Relaxed point defects in Nb3Ge (Pm-3n)

Each is one defect in a periodic cell, named by the atoms that it adds and removes. Nearby atoms may have rearranged, and its site needn't be the most stable one. Unless it was free, the lattice is the bulk crystal's, which may come from another functional.

One Nb vacancy (Ge16Nb47), relaxed in r2SCAN:
63
Lattice="10.2939 0 0 0 10.2939 0 0 0 10.2939" pbc="T T T"
Ge 5.129 0 0.019
Nb 7.713 1.268 0.028
Nb 7.732 3.844 0.015
Nb 2.583 3.85 0.008
Ge 5.159 5.147 0.003
Ge 10.292 5.147 0.003
Nb 2.583 6.444 0.008
Nb 7.732 6.45 0.015
Nb 7.713 9.026 0.028
Nb 5.154 2.545 1.306
Nb 0.01 2.586 1.286
Nb 0.01 7.707 1.286
Nb 5.154 7.748 1.306
Nb 3.656 0 2.573
Nb 6.434 0 2.573
Nb 9.212 0 2.573
Ge 2.601 2.625 2.573
Ge 7.739 2.555 2.573
Nb 1.309 5.147 2.573
Nb 3.867 5.147 2.573
Nb 6.461 5.147 2.573
Nb 9.005 5.147 2.573
Ge 2.601 7.669 2.573
Ge 7.739 7.739 2.573
Nb 5.154 2.545 3.841
Nb 5.154 7.748 3.841
Nb 0.01 2.586 3.861
Nb 0.01 7.707 3.861
Ge 5.129 0 5.128
Nb 7.713 1.268 5.119
Nb 7.732 3.844 5.132
Nb 2.583 3.85 5.139
Ge 5.159 5.147 5.144
Ge 10.292 5.147 5.144
Nb 2.583 6.444 5.139
Nb 7.732 6.45 5.132
Nb 7.713 9.026 5.119
Ge 10.266 0 5.198
Nb 2.564 1.288 5.16
Nb 2.564 9.006 5.16
Nb 5.136 2.559 6.417
Nb 10.285 2.565 6.424
Nb 5.136 7.735 6.417
Nb 10.285 7.729 6.424
Nb 1.264 0 7.72
Nb 3.863 0 7.72
Nb 6.407 0 7.72
Nb 9 0 7.72
Ge 2.575 2.57 7.72
Ge 7.708 2.571 7.72
Nb 1.287 5.147 7.72
Nb 3.869 5.147 7.72
Nb 6.434 5.147 7.72
Nb 8.998 5.147 7.72
Ge 2.575 7.724 7.72
Ge 7.708 7.723 7.72
Nb 5.136 2.559 9.024
Nb 10.285 2.565 9.017
Nb 5.136 7.735 9.024
Nb 10.285 7.729 9.017
Ge 10.266 0 10.242
Nb 2.564 1.288 10.281
Nb 2.564 9.006 10.281

One Ge vacancy (Ge15Nb48), relaxed in r2SCAN:
63
Lattice="10.2939 0 0 0 10.2939 0 0 0 10.2939" pbc="T T T"
Ge 5.144 0 0.024
Nb 7.699 1.259 0.037
Nb 7.737 3.847 0.026
Nb 2.559 3.862 0.005
Ge 5.157 5.147 0.008
Nb 2.559 6.431 0.005
Nb 7.737 6.447 0.026
Nb 7.699 9.035 0.037
Nb 0.032 0 0.076
Nb 0.022 2.632 1.299
Nb 5.148 2.551 1.303
Nb 0.022 7.662 1.299
Nb 5.148 7.742 1.303
Nb 3.646 0 2.572
Nb 6.405 0 2.578
Nb 9.128 0 2.61
Ge 2.604 2.629 2.574
Ge 7.719 2.564 2.585
Nb 1.295 5.147 2.584
Nb 3.86 5.147 2.582
Nb 6.453 5.147 2.575
Nb 9.016 5.147 2.58
Ge 2.604 7.665 2.574
Ge 7.719 7.73 2.585
Nb 0 2.551 3.876
Nb 5.14 2.558 3.852
Nb 0 7.742 3.876
Nb 5.14 7.736 3.852
Ge 5.126 0 5.136
Nb 2.567 1.271 5.147
Nb 7.705 1.26 5.131
Nb 7.734 3.849 5.141
Nb 2.574 3.851 5.145
Ge 10.291 5.147 5.14
Nb 2.574 6.442 5.145
Nb 7.734 6.445 5.141
Nb 2.567 9.023 5.147
Nb 7.705 9.033 5.131
Ge 10.273 0 5.205
Ge 5.155 5.147 5.152
Nb 5.143 2.564 6.43
Nb 10.272 2.551 6.424
Nb 5.143 7.73 6.43
Nb 10.272 7.743 6.424
Nb 3.859 0 7.72
Nb 6.417 0 7.748
Nb 9.005 0 7.712
Ge 2.572 2.575 7.706
Ge 7.702 2.58 7.721
Nb 1.271 5.147 7.709
Nb 3.864 5.147 7.728
Nb 6.434 5.147 7.732
Nb 9.015 5.147 7.722
Ge 2.572 7.719 7.706
Ge 7.702 7.714 7.721
Nb 1.244 0 7.755
Nb 5.129 2.556 9.03
Nb 10.274 2.595 9.046
Nb 5.129 7.738 9.03
Nb 10.274 7.699 9.046
Nb 2.619 1.289 10.257
Ge 10.288 5.147 10.289
Nb 2.619 9.004 10.257
